Relaxed structures from a DFT study of one Ne atom in amorphous sp²-bonded BN

They can include metastable forms, forms that only their symmetry keeps from distorting, and reference structures, such as a clean host or a free molecule. Many lattices were held, and may come from another functional. Learned potentials proposed many of the starting structures, and made any amorphous part.

A cell of the film with one added Ne (66 B, 66 N and 1 Ne atoms), relaxed in r2SCAN+rVV10:
133
Lattice="11.0227 0.1181 -0.1076 0.1156 10.664 0.1568 -0.1071 0.159 11.0106" pbc="T T T"
N 5.861 4.443 0.103
B 5.767 10.035 0.144
N 8.489 3.98 0.314
B 9.583 4.946 0.306
B 2.423 0.964 0.434
N 10.817 2.876 0.361
B 9.268 2.755 0.462
N 3.358 4.361 0.537
N 8.224 7.687 0.544
N 8.659 1.432 0.618
B 7.141 4.51 0.808
B 4.669 4.953 0.815
N 2.168 2.276 0.965
B 10.278 9.378 1.04
B 7.806 8.991 1.08
B 3.572 9.552 1.217
N 6.401 9.379 1.262
B 0.758 2.136 1.351
N 8.913 9.771 1.388
B 2.781 3.476 1.518
N 9.725 5.799 1.502
B 8.835 7.008 1.627
N 2.54 10.507 1.57
B 8.877 0.461 1.705
N 4.828 6.037 1.703
N 4.137 8.408 1.934
N 7.185 5.289 2.011
N 0.374 9.429 2.049
B 5.592 8.497 2.077
B 6.138 6.262 2.235
B 3.838 6.99 2.241
B 1.207 10.591 2.189
N 0.496 1.23 2.43
B 10.983 5.854 2.37
B 8.503 5.55 2.722
N 0.531 7.003 2.808
B 11.082 8.526 2.896
N 2.726 3.68 2.995
N 0.272 4.401 3.041
N 8.644 7.056 3.032
N 6.273 7.54 2.966
N 9.323 0.521 3.092
B 10.392 1.492 3.248
N 2.962 6.529 3.274
B 10.102 3.872 3.517
B 1.723 7.115 3.65
B 1.488 3.827 3.695
N 8.867 4.546 3.711
B 7.532 7.621 3.713
B 3.696 3.705 4.083
N 10.283 2.572 4.201
N 10.482 8.944 4.163
B 9.573 10.071 4.269
B 3.778 6.116 4.42
N 4.492 4.865 4.474
N 1.57 7.809 4.883
N 3.593 2.675 5.132
B 8.724 4.827 5.138
N 7.605 7.96 5.144
N 1.364 3.502 5.16
B 0.208 8.134 5.299
Ne 1.418 0.26 5.438
B 0.065 2.971 5.419
N 8.807 10.183 5.51
B 5.355 4.614 5.623
N 3.757 6.964 5.586
B 4.814 2.252 5.734
N 5.861 3.236 5.734
N 9.258 6.102 5.667
B 7.697 9.295 5.758
B 2.605 7.762 5.868
B 7.198 2.823 5.985
B 2.509 3.028 6.003
N 8.197 3.861 6.05
B 8.11 6.965 6.056
N 7.426 1.414 6.231
B 8.679 0.678 6.263
N 4.93 0.924 6.33
B 6.302 0.475 6.352
N 10.973 7.808 6.537
N 10.517 3.152 6.63
N 5.589 5.66 6.592
B 4.789 6.879 6.573
B 10.267 6.506 6.652
N 6.691 9.731 6.691
B 9.233 3.624 7.036
N 2.385 8.372 7.193
N 9.776 0.829 7.26
B 10.691 1.937 7.408
N 7.55 6.76 7.44
N 2.691 3.032 7.471
N 4.871 8.059 7.477
B 6.646 5.622 7.627
B 1.03 8.049 7.634
B 4.369 0.692 7.672
B 6.154 8.766 7.674
B 3.686 8.855 7.744
N 10.523 5.88 7.926
B 3.943 3.05 8.326
N 3.876 10.201 8.422
N 0.704 1.861 8.463
B 1.619 3.001 8.499
N 9.021 3.848 8.453
N 4.739 1.851 8.581
B 7.94 7.583 8.596
N 6.612 4.648 8.745
B 9.885 10.829 8.723
B 9.927 4.91 8.802
B 10.505 7.016 8.845
N 7.057 8.709 8.863
B 7.647 3.653 8.983
N 0.565 7.889 9.019
B 1.033 0.727 9.247
N 4.109 4.172 9.245
B 5.986 1.622 9.31
N 9.153 7.378 9.325
B 7.449 10.018 9.399
N 0.168 10.361 9.441
N 7.201 2.346 9.483
N 8.652 10.719 9.472
N 1.607 3.813 9.702
B 5.477 4.446 9.691
B 0.175 8.963 9.881
B 3.5 10.545 9.851
N 6.375 0.287 10.018
N 2.268 0.69 10.033
B 2.952 4.21 10.153
N 10.431 5.124 10.213
B 7.883 1.191 10.253
B 0.321 3.881 10.521
B 9.198 8.006 10.581
N 10.37 8.732 10.906
N 4.254 10.107 11.015

A cell of the film with one added Ne (66 B, 66 N and 1 Ne atoms), relaxed in r2SCAN+rVV10:
133
Lattice="11.0227 0.1181 -0.1076 0.1156 10.664 0.1568 -0.1071 0.159 11.0106" pbc="T T T"
N 5.83 4.477 0.129
B 5.725 10.084 0.137
N 8.466 4.021 0.3
B 9.562 4.985 0.294
N 10.789 2.922 0.365
B 2.386 0.997 0.453
B 9.242 2.796 0.455
N 8.195 7.73 0.535
N 8.631 1.475 0.605
N 3.332 4.399 0.568
B 7.127 4.557 0.802
B 4.646 4.986 0.853
N 2.14 2.313 0.971
B 10.24 9.423 1.028
B 7.772 9.036 1.068
N 6.37 9.434 1.246
B 3.542 9.588 1.241
B 0.73 2.177 1.352
N 8.878 9.816 1.381
B 2.759 3.5 1.539
N 9.718 5.839 1.49
B 8.827 7.057 1.61
N 2.513 10.543 1.595
B 8.844 0.507 1.695
N 4.817 6.068 1.748
N 7.195 5.357 1.981
N 4.119 8.443 1.952
N 0.336 9.472 2.034
B 5.575 8.553 2.07
B 6.148 6.332 2.206
B 1.173 10.629 2.191
B 3.827 7.027 2.284
N 0.462 1.268 2.425
B 10.979 5.902 2.361
B 8.523 5.596 2.7
N 0.509 7.056 2.811
N 6.292 7.611 2.934
B 11.042 8.576 2.889
N 2.703 3.691 3.011
N 0.273 4.451 3.029
N 8.655 7.106 3.017
N 9.281 0.579 3.082
B 10.361 1.537 3.243
N 2.931 6.565 3.303
B 10.109 3.916 3.501
B 1.47 3.872 3.701
N 8.88 4.582 3.695
B 1.696 7.182 3.653
B 7.55 7.693 3.689
B 3.618 3.685 4.142
N 10.275 2.616 4.194
N 10.437 9.004 4.152
B 9.533 10.133 4.262
Ne 6.677 5.534 4.455
B 3.682 6.135 4.49
N 4.308 4.854 4.639
N 1.539 7.911 4.868
N 3.522 2.604 5.14
B 8.707 4.835 5.131
N 7.607 8.011 5.13
N 1.338 3.556 5.173
B 0.169 8.202 5.287
B 0.038 3.018 5.42
N 8.772 10.248 5.504
N 3.692 7.027 5.621
N 9.208 6.119 5.675
B 4.739 2.232 5.783
B 5.166 4.612 5.8
B 7.68 9.336 5.755
N 5.743 3.261 5.871
B 2.557 7.854 5.869
B 7.106 2.861 6.039
B 2.465 3.033 6.018
N 8.13 3.883 6.04
B 8.072 7.004 6.055
N 7.359 1.448 6.249
B 8.629 0.736 6.262
B 6.257 0.482 6.375
N 4.879 0.904 6.36
N 10.932 7.849 6.515
N 10.475 3.207 6.624
B 10.232 6.543 6.636
B 4.686 6.924 6.644
N 5.433 5.683 6.732
N 6.67 9.741 6.696
B 9.178 3.661 7.021
N 2.324 8.459 7.191
N 9.728 0.893 7.258
B 10.651 1.995 7.408
N 7.464 6.816 7.426
N 2.659 3.075 7.486
N 4.803 8.12 7.513
B 0.979 8.105 7.62
B 4.325 0.715 7.708
B 6.562 5.668 7.675
B 6.117 8.779 7.679
B 3.623 8.919 7.769
N 10.494 5.922 7.912
B 3.908 3.084 8.346
N 8.979 3.897 8.44
N 0.662 1.917 8.468
B 1.587 3.051 8.513
N 3.81 10.247 8.457
N 4.699 1.886 8.598
B 7.894 7.623 8.592
B 9.84 10.878 8.713
N 6.581 4.697 8.784
B 9.897 4.95 8.786
B 10.465 7.059 8.828
N 7.015 8.743 8.877
B 7.618 3.699 8.997
N 0.515 7.939 9.002
B 0.984 0.778 9.252
B 5.952 1.663 9.312
N 4.079 4.199 9.274
N 9.112 7.413 9.309
B 7.406 10.057 9.399
N 0.121 10.409 9.427
N 7.168 2.388 9.481
N 8.609 10.758 9.464
N 1.583 3.855 9.72
B 5.442 4.476 9.721
B 0.13 9.013 9.866
B 3.44 10.584 9.878
N 6.331 0.328 10.008
N 2.207 0.723 10.056
B 7.853 1.234 10.243
B 2.926 4.245 10.182
N 10.403 5.162 10.197
B 0.293 3.925 10.523
B 9.16 8.049 10.564
N 10.329 8.777 10.89
N 4.209 10.152 11.032

A cell of the film with one added Ne (66 B, 66 N and 1 Ne atoms), relaxed in r2SCAN+rVV10:
133
Lattice="10.7095 0.0371 0.2202 0.0365 11.1966 -0.1122 0.2202 -0.1127 10.8775" pbc="T T T"
N 2.542 6.984 0.226
N 3.939 1.637 0.325
B 9.691 2.692 0.45
N 5.938 3.154 0.431
B 9.397 7.61 0.432
N 6.764 0.772 0.459
B 6.187 4.606 0.512
B 3.468 8.053 0.467
N 10.38 1.408 0.715
B 7.058 2.197 0.658
N 1.644 4.694 0.746
N 8.303 2.842 0.937
N 5.847 9.687 0.869
B 9.863 9.833 0.855
B 2.509 5.811 1.05
N 8.557 6.752 1.247
N 10.312 8.493 1.183
B 6.582 10.922 1.306
B 0.583 1.459 1.542
B 1.892 3.558 1.583
B 3.657 1.914 1.704
N 4.167 8.069 1.724
B 5.548 8.502 1.685
N 6.911 4.975 1.774
B 7.26 6.466 1.782
N 3.284 3.318 1.939
B 8.192 3.902 1.955
B 9.544 5.983 2.04
N 0.754 2.821 2.09
N 9.481 4.59 2.054
N 9.632 10.591 2.092
N 1.177 0.32 2.228
N 3.383 5.739 2.239
B 0.083 8.023 2.338
N 6.436 7.505 2.406
B 3.917 4.428 2.567
N 7.213 11.07 2.628
B 10.534 3.908 2.746
B 3.677 7.085 2.696
N 3.595 0.995 2.795
N 10.572 6.659 2.799
B 8.429 10.33 2.837
B 10.687 11.007 2.918
B 6.422 4.157 3.008
B 2.369 0.308 3.072
N 7.564 3.408 3.367
N 0.977 8.62 3.372
N 5.08 4.131 3.452
B 0.315 5.903 3.758
B 5.969 7.686 3.78
B 6.782 0.55 3.943
B 4.35 1.288 4.034
N 10.799 4.513 4.016
N 3.198 7.55 4.034
N 8.534 9.493 4.019
B 1.088 9.952 3.991
B 1.765 7.618 4.133
N 6.091 9.071 4.225
N 2.322 10.721 4.16
N 5.395 0.337 4.393
N 10.606 10.816 4.395
B 8.09 2.663 4.508
B 5.199 10.115 4.646
N 5.343 6.78 4.698
N 7.783 1.295 4.837
B 4.647 3.668 4.79
N 1.097 6.525 4.822
B 7.436 8.952 4.752
N 3.982 2.403 4.941
B 9.386 10.241 4.892
B 4.057 7.332 5.118
B 10.328 4.113 5.287
B 5.806 5.681 5.438
B 3.083 10.878 5.368
N 8.941 3.462 5.548
N 4.118 9.902 5.537
N 7.242 5.706 5.725
N 4.823 4.62 5.893
B 1.448 5.596 5.923
N 0.468 4.561 6.11
N 7.729 8.31 6.06
B 8.214 0.744 6.2
B 3.38 2.058 6.222
B 7.923 4.522 6.204
N 8.758 10.563 6.192
N 2.991 0.687 6.519
B 7.612 6.949 6.546
N 3.79 7.722 6.519
B 3.602 4.506 6.723
B 3.833 9.142 6.704
Ne 0.686 9.086 6.759
N 2.596 5.604 6.878
B 8.328 9.346 6.915
B 8.931 2.935 7.169
N 3.332 3.117 7.229
N 8.272 1.618 7.325
B 2.99 6.944 7.395
N 8.034 4.153 7.548
B 10.67 4.346 7.64
B 3.317 0.143 7.842
N 10.285 3.015 7.877
N 8.055 6.693 7.903
N 3.41 9.841 7.918
B 8.603 5.364 8.07
N 8.683 9.035 8.301
N 10.004 5.387 8.382
B 3.647 2.611 8.531
B 8.509 1.026 8.6
N 2.663 7.528 8.698
B 8.735 7.677 8.726
N 3.579 1.164 8.842
N 7.731 11.095 8.916
B 3.332 8.84 9.014
B 10.258 2.702 9.25
B 8.756 10.075 9.286
B 10.47 6.242 9.373
N 9.548 1.428 9.516
N 4.348 3.457 9.547
B 5.062 4.621 9.732
N 1.023 5.807 9.737
N 5.339 10.867 9.717
B 2.12 6.746 9.824
N 9.609 7.317 9.851
B 6.673 0.132 10.01
B 4.276 0.688 10.015
N 3.956 8.945 10.341
N 10.674 3.494 10.422
N 5.862 5.402 10.424
N 9.648 10.305 10.45
B 0.905 4.574 10.507
B 9.93 0.531 10.597
B 5.119 9.778 10.619
B 4.872 2.705 10.743

A cell of the film with one added Ne (66 B, 66 N and 1 Ne atoms), relaxed in r2SCAN+rVV10:
133
Lattice="10.7095 0.0371 0.2202 0.0365 11.1966 -0.1122 0.2202 -0.1127 10.8775" pbc="T T T"
N 2.171 4.265 0.018
N 4.503 5.291 0.052
N 5.905 3.211 0.167
N 3.977 1.59 0.263
N 2.653 7.015 0.322
N 6.743 0.843 0.409
B 6.997 2.3 0.488
B 9.311 7.522 0.481
B 9.753 3.074 0.572
B 5.713 4.598 0.601
B 3.446 8.183 0.555
N 10.306 1.643 0.843
N 8.217 2.95 0.834
B 3.53 5.981 0.908
N 5.861 9.745 0.86
B 9.822 9.852 0.89
N 8.541 6.462 1.208
B 2.265 3.547 1.255
N 10.116 8.452 1.253
B 6.595 10.994 1.273
B 0.694 1.569 1.491
B 3.807 1.925 1.658
N 6.501 5.068 1.745
B 5.589 8.567 1.719
N 9.762 4.204 1.842
B 7.167 6.391 1.76
N 4.196 8.16 1.807
N 3.589 3.374 1.881
B 9.6 5.711 1.88
N 1.17 2.906 1.984
B 8.391 3.554 2.063
N 9.655 10.638 2.109
N 1.199 0.384 2.186
N 3.606 5.78 2.358
N 6.534 7.581 2.403
B 0.132 3.738 2.498
B 10.695 7.941 2.542
N 7.225 11.129 2.602
B 4.085 4.423 2.686
N 10.553 6.475 2.696
N 3.643 1.019 2.759
B 3.704 7.14 2.804
B 8.443 10.393 2.846
B 10.731 11.057 2.897
B 2.421 0.293 2.991
B 6.45 4.181 2.975
N 7.657 3.458 3.323
N 0.899 8.529 3.324
N 5.197 4.049 3.606
B 0.322 5.771 3.682
B 5.999 7.684 3.78
B 6.772 0.552 3.942
B 1.1 9.891 3.899
B 4.357 1.266 4.035
N 10.787 4.377 4.002
N 8.542 9.58 4.042
N 2.382 10.612 4.023
B 1.711 7.565 4.101
N 3.14 7.593 4.095
N 6.125 9.057 4.262
N 5.396 0.304 4.408
N 10.678 10.816 4.382
B 8.091 2.687 4.528
N 1.074 6.433 4.737
N 5.302 6.767 4.666
B 5.209 10.083 4.673
N 7.763 1.324 4.839
B 7.472 8.991 4.778
B 4.672 3.597 4.897
B 9.44 10.291 4.896
N 3.963 2.348 4.963
B 4.027 7.318 5.141
B 10.272 4.087 5.286
B 3.061 10.786 5.295
B 5.747 5.675 5.461
N 4.108 9.83 5.532
N 8.88 3.485 5.569
N 7.183 5.737 5.783
B 1.401 5.572 5.903
N 4.757 4.596 5.963
N 0.388 4.582 6.094
N 7.787 8.352 6.085
B 8.221 0.771 6.221
B 3.263 1.979 6.183
N 8.834 10.613 6.209
B 7.881 4.561 6.257
N 2.892 0.585 6.454
B 7.614 6.99 6.576
N 3.793 7.65 6.556
Ne 0.721 8.951 6.65
B 3.826 9.074 6.709
B 3.511 4.444 6.756
N 2.515 5.573 6.912
B 8.415 9.385 6.937
N 3.152 3.029 7.183
B 8.908 2.957 7.192
N 8.241 1.641 7.348
B 2.973 6.894 7.438
N 8.052 4.198 7.592
B 10.652 4.353 7.64
B 3.218 0.042 7.789
N 10.274 3.014 7.846
N 8.084 6.734 7.927
N 3.379 9.77 7.902
B 8.64 5.405 8.101
N 8.801 9.07 8.32
N 10.05 5.419 8.414
B 3.47 2.47 8.48
B 8.528 1.033 8.617
B 8.78 7.712 8.744
N 3.436 1.03 8.809
N 2.703 7.494 8.761
N 7.771 11.08 8.923
B 3.329 8.83 9.043
B 10.257 2.687 9.22
B 8.84 10.123 9.318
N 4.219 3.303 9.396
B 10.488 6.258 9.439
N 9.547 1.45 9.528
N 5.359 10.857 9.648
N 1.048 5.85 9.833
B 2.197 6.753 9.924
N 9.588 7.312 9.904
B 6.678 0.139 9.972
B 4.224 0.616 9.958
B 1.099 4.47 10.234
N 10.718 3.536 10.287
B 3.761 4.338 10.258
N 3.907 9.043 10.392
B 4.886 2.614 10.501
N 9.689 10.404 10.514
B 5.121 9.823 10.61
B 9.896 0.687 10.713

A cell of the film with one added Ne (66 B, 66 N and 1 Ne atoms), relaxed in r2SCAN+rVV10:
133
Lattice="10.7095 0.0371 0.2202 0.0365 11.1966 -0.1122 0.2202 -0.1127 10.8775" pbc="T T T"
N 2.168 4.268 0.024
N 4.502 5.29 0.051
N 5.905 3.209 0.166
N 3.979 1.585 0.267
N 2.654 7.016 0.32
N 6.747 0.841 0.405
B 6.998 2.298 0.486
B 9.308 7.53 0.482
B 9.754 3.075 0.573
B 5.713 4.596 0.598
B 3.447 8.183 0.551
N 10.311 1.646 0.845
N 8.218 2.949 0.831
B 3.53 5.981 0.906
N 5.864 9.743 0.855
B 9.827 9.856 0.887
N 8.54 6.466 1.207
N 10.119 8.456 1.248
B 2.26 3.551 1.262
B 6.597 10.992 1.269
B 0.693 1.575 1.5
B 3.807 1.926 1.661
N 6.504 5.067 1.74
B 5.591 8.566 1.715
N 9.759 4.208 1.84
B 7.166 6.391 1.756
N 4.197 8.161 1.803
N 3.586 3.375 1.883
B 9.599 5.715 1.876
N 1.165 2.914 1.997
B 8.388 3.556 2.059
N 9.656 10.641 2.106
N 1.201 0.389 2.195
N 3.606 5.781 2.356
N 6.532 7.578 2.399
B 0.123 3.747 2.505
B 10.703 7.942 2.53
N 7.227 11.126 2.599
B 4.085 4.426 2.685
N 10.555 6.48 2.687
N 3.646 1.022 2.765
B 3.707 7.142 2.8
B 8.445 10.389 2.842
B 10.736 11.047 2.898
B 2.426 0.294 2.995
B 6.45 4.184 2.972
N 7.655 3.459 3.32
N 0.919 8.523 3.304
N 5.198 4.056 3.605
B 0.314 5.784 3.679
B 5.999 7.681 3.777
B 6.778 0.548 3.94
B 1.115 9.876 3.892
B 4.368 1.263 4.037
N 10.764 4.396 4.006
N 8.542 9.57 4.034
N 2.391 10.609 4.025
B 1.719 7.564 4.092
N 3.146 7.592 4.091
N 6.129 9.053 4.258
N 5.402 0.297 4.409
N 10.685 10.781 4.375
B 8.086 2.69 4.528
N 1.073 6.442 4.733
N 5.303 6.767 4.666
B 5.215 10.076 4.672
N 7.769 1.323 4.834
B 7.474 8.985 4.774
B 4.678 3.602 4.897
B 9.445 10.273 4.888
Ne 0.882 1.967 5.024
N 3.986 2.346 4.967
B 4.027 7.315 5.14
B 10.241 4.121 5.29
B 3.076 10.781 5.295
B 5.743 5.679 5.466
N 4.115 9.819 5.531
N 8.863 3.495 5.573
N 7.175 5.739 5.794
B 1.382 5.585 5.907
N 4.751 4.602 5.963
N 0.346 4.625 6.101
N 7.79 8.351 6.085
B 8.231 0.768 6.214
B 3.292 1.976 6.189
N 8.843 10.61 6.2
B 7.866 4.561 6.269
N 2.922 0.582 6.454
B 7.61 6.993 6.582
N 3.786 7.642 6.556
B 3.824 9.065 6.707
B 3.504 4.445 6.756
N 2.502 5.568 6.913
B 8.428 9.384 6.931
N 3.157 3.027 7.184
B 8.903 2.96 7.194
N 8.248 1.636 7.344
B 2.963 6.89 7.437
N 8.04 4.197 7.603
B 10.631 4.366 7.648
B 3.23 0.038 7.789
N 10.272 3.022 7.844
N 8.074 6.738 7.935
N 3.377 9.765 7.899
B 8.622 5.406 8.117
N 8.822 9.071 8.31
N 10.029 5.416 8.44
B 3.47 2.466 8.483
B 8.534 1.03 8.614
B 8.781 7.716 8.744
N 3.439 1.026 8.812
N 2.695 7.493 8.761
N 7.778 11.076 8.919
B 3.325 8.827 9.04
B 10.259 2.69 9.218
B 8.852 10.124 9.312
N 4.214 3.3 9.402
N 9.552 1.451 9.526
B 10.478 6.261 9.451
N 5.364 10.856 9.644
N 1.041 5.853 9.839
B 2.192 6.755 9.925
N 9.583 7.322 9.908
B 6.684 0.135 9.968
B 4.227 0.614 9.961
B 1.096 4.473 10.237
N 10.72 3.535 10.287
B 3.757 4.336 10.262
N 3.909 9.041 10.387
B 4.885 2.611 10.504
N 9.697 10.407 10.511
B 5.124 9.821 10.605
B 9.902 0.69 10.712

A cell of the film with one added Ne (66 B, 66 N and 1 Ne atoms), relaxed in r2SCAN+rVV10:
133
Lattice="10.7095 0.0371 0.2202 0.0365 11.1966 -0.1122 0.2202 -0.1127 10.8775" pbc="T T T"
N 2.181 4.22 0.019
N 5.982 3.155 0.247
N 4.561 5.194 0.207
N 4.008 1.601 0.338
B 9.734 2.717 0.346
N 2.714 6.947 0.287
N 6.797 0.783 0.391
B 9.358 7.603 0.438
B 7.11 2.225 0.522
B 3.41 8.168 0.55
N 10.393 1.432 0.673
B 5.809 4.526 0.66
N 8.336 2.887 0.812
B 9.869 9.844 0.843
N 5.821 9.716 0.872
B 3.568 5.96 0.964
N 10.276 8.494 1.183
B 2.119 3.571 1.288
N 8.481 6.778 1.266
B 6.593 10.948 1.261
B 0.637 1.582 1.454
B 3.749 1.951 1.719
N 6.798 4.958 1.743
B 5.501 8.564 1.746
N 0.861 3.022 1.826
B 7.177 6.459 1.789
N 4.099 8.194 1.829
B 8.19 3.898 1.864
N 3.394 3.366 2.005
N 9.468 4.614 1.997
B 9.504 6.004 2.026
N 9.666 10.639 2.063
N 1.18 0.49 2.254
N 3.57 5.803 2.412
N 6.354 7.493 2.433
B 10.772 8.069 2.55
B 10.601 3.977 2.631
N 7.225 11.077 2.583
B 3.983 4.42 2.742
N 3.646 1.028 2.811
N 10.543 6.67 2.787
B 3.652 7.17 2.832
B 8.454 10.353 2.797
B 10.705 11.098 2.893
B 6.444 4.116 3.039
B 2.39 0.387 3.074
N 7.608 3.366 3.275
N 0.965 8.635 3.354
N 5.149 4.067 3.599
N 0.126 4.467 3.725
B 0.319 5.904 3.727
B 5.926 7.655 3.833
B 6.792 0.521 3.918
B 1.097 9.976 3.948
N 8.552 9.498 3.967
B 4.376 1.265 4.075
N 3.16 7.627 4.142
N 2.348 10.724 4.117
B 1.729 7.653 4.162
N 6.099 9.045 4.259
N 5.422 0.302 4.416
B 8.127 2.635 4.436
N 10.623 10.848 4.365
B 7.469 8.938 4.72
B 5.209 10.091 4.694
N 7.802 1.274 4.788
N 1.073 6.532 4.81
N 5.295 6.763 4.778
B 9.407 10.246 4.843
B 4.673 3.599 4.92
N 3.983 2.342 5.016
B 10.338 4.101 5.208
B 4.018 7.321 5.203
B 3.065 10.84 5.365
N 8.955 3.441 5.473
B 5.767 5.647 5.5
N 4.11 9.876 5.573
N 7.225 5.672 5.716
B 1.428 5.599 5.91
N 0.456 4.553 6.045
N 4.785 4.577 5.999
N 7.799 8.279 6.016
N 8.782 10.548 6.149
B 8.23 0.728 6.157
B 7.95 4.501 6.164
B 3.291 1.997 6.25
N 2.896 0.621 6.534
B 7.671 6.919 6.504
N 3.747 7.693 6.593
B 3.79 9.113 6.739
B 3.538 4.452 6.797
N 2.536 5.583 6.925
B 8.394 9.319 6.873
B 8.979 2.906 7.106
N 8.285 1.602 7.278
N 3.192 3.048 7.254
N 8.131 4.144 7.502
B 2.942 6.918 7.462
B 10.721 4.303 7.587
N 10.341 2.959 7.781
N 8.172 6.668 7.844
B 3.193 0.068 7.86
N 3.326 9.794 7.937
B 8.717 5.342 8.027
N 8.766 9.014 8.261
N 10.113 5.352 8.388
B 8.526 0.989 8.544
B 3.508 2.479 8.547
Ne 5.487 6.291 8.605
B 8.82 7.654 8.687
N 2.644 7.507 8.778
N 3.421 1.047 8.891
N 7.748 11.055 8.865
B 10.307 2.627 9.146
B 3.268 8.841 9.062
B 8.791 10.057 9.251
N 9.579 1.38 9.446
B 10.519 6.204 9.42
N 4.298 3.294 9.457
N 5.347 10.854 9.674
N 1.064 5.785 9.832
B 2.201 6.7 9.923
N 9.623 7.273 9.859
B 6.684 0.111 9.956
B 4.225 0.625 10.024
B 1.101 4.408 10.236
N 10.729 3.445 10.275
B 3.801 4.277 10.35
N 3.858 9.048 10.403
N 9.662 10.3 10.432
B 9.949 0.525 10.566
B 4.954 2.589 10.569
B 5.085 9.813 10.624

A cell of the film with one added Ne (66 B, 66 N and 1 Ne atoms), relaxed in r2SCAN+rVV10:
133
Lattice="10.7095 0.0371 0.2202 0.0365 11.1966 -0.1122 0.2202 -0.1127 10.8775" pbc="T T T"
N 2.17 4.237 0.029
N 4.498 5.26 0.073
N 5.908 3.192 0.17
N 3.981 1.571 0.264
N 2.66 6.993 0.322
N 6.747 0.823 0.4
B 7.001 2.28 0.486
B 9.32 7.505 0.471
B 9.754 3.054 0.571
B 5.715 4.577 0.61
B 3.45 8.162 0.554
N 10.31 1.624 0.84
N 8.22 2.93 0.834
B 3.527 5.957 0.919
N 5.861 9.727 0.858
B 9.827 9.837 0.885
N 8.544 6.448 1.198
N 10.12 8.436 1.247
B 2.264 3.523 1.267
B 6.595 10.978 1.267
B 0.697 1.549 1.489
B 3.812 1.905 1.66
N 6.51 5.053 1.748
B 5.592 8.55 1.72
N 9.764 4.191 1.836
B 7.172 6.377 1.759
N 4.199 8.139 1.806
N 3.588 3.352 1.893
B 9.602 5.698 1.875
N 1.167 2.883 1.994
B 8.393 3.541 2.06
N 9.659 10.624 2.103
N 1.208 0.361 2.177
N 3.601 5.759 2.369
N 6.538 7.565 2.406
B 0.13 3.722 2.496
B 10.694 7.927 2.539
N 7.226 11.119 2.596
B 4.085 4.403 2.693
N 10.55 6.463 2.695
N 3.65 0.997 2.76
B 3.703 7.123 2.806
B 8.445 10.386 2.838
B 10.738 11.039 2.89
B 2.428 0.271 2.987
B 6.456 4.168 2.978
N 7.663 3.446 3.322
N 0.897 8.514 3.324
N 5.203 4.034 3.609
B 0.316 5.759 3.683
B 6 7.672 3.784
B 6.776 0.538 3.94
B 1.103 9.875 3.897
B 4.361 1.25 4.036
N 10.783 4.366 3.997
N 8.544 9.575 4.035
N 2.386 10.594 4.022
B 1.707 7.55 4.103
N 3.136 7.579 4.093
N 6.128 9.045 4.261
N 5.402 0.291 4.412
N 10.684 10.804 4.375
B 8.096 2.672 4.525
N 1.068 6.419 4.742
N 5.3 6.758 4.673
B 5.213 10.071 4.678
N 7.768 1.31 4.835
B 7.477 8.983 4.77
B 4.678 3.582 4.899
B 9.445 10.283 4.887
N 3.965 2.334 4.962
B 4.02 7.307 5.141
B 10.281 4.062 5.283
B 3.063 10.774 5.295
B 5.751 5.663 5.461
N 4.111 9.821 5.536
N 8.887 3.467 5.567
N 7.19 5.724 5.777
B 1.406 5.549 5.9
N 4.762 4.581 5.963
N 0.409 4.542 6.086
N 7.802 8.345 6.074
B 8.225 0.758 6.217
B 3.265 1.966 6.183
N 8.846 10.605 6.201
B 7.89 4.548 6.252
N 2.889 0.574 6.453
B 7.645 6.979 6.557
N 3.768 7.643 6.552
B 3.81 9.064 6.708
B 3.516 4.43 6.757
N 2.516 5.556 6.912
B 8.44 9.374 6.925
B 8.911 2.938 7.189
N 3.159 3.016 7.184
N 8.236 1.626 7.347
B 2.956 6.884 7.436
N 8.066 4.188 7.588
B 10.673 4.319 7.634
B 3.21 0.031 7.789
N 10.279 2.986 7.842
N 8.142 6.724 7.894
N 3.361 9.758 7.902
B 8.674 5.39 8.083
N 8.841 9.059 8.303
N 10.081 5.392 8.405
B 3.474 2.456 8.481
Ne 5.475 6.114 8.455
B 8.524 1.013 8.614
B 8.824 7.699 8.723
N 3.437 1.016 8.81
N 2.69 7.481 8.762
N 7.773 11.052 8.915
B 3.316 8.816 9.043
B 10.255 2.666 9.218
B 8.854 10.106 9.308
N 4.222 3.288 9.4
B 10.506 6.23 9.434
N 9.539 1.433 9.529
N 5.359 10.837 9.645
N 1.058 5.821 9.838
B 2.2 6.731 9.927
N 9.609 7.29 9.893
B 6.681 0.115 9.966
B 4.226 0.599 9.958
B 1.103 4.443 10.238
N 10.718 3.515 10.285
B 3.758 4.311 10.273
N 3.906 9.023 10.39
B 4.89 2.595 10.503
N 9.694 10.387 10.51
B 5.12 9.804 10.608
B 9.896 0.67 10.711
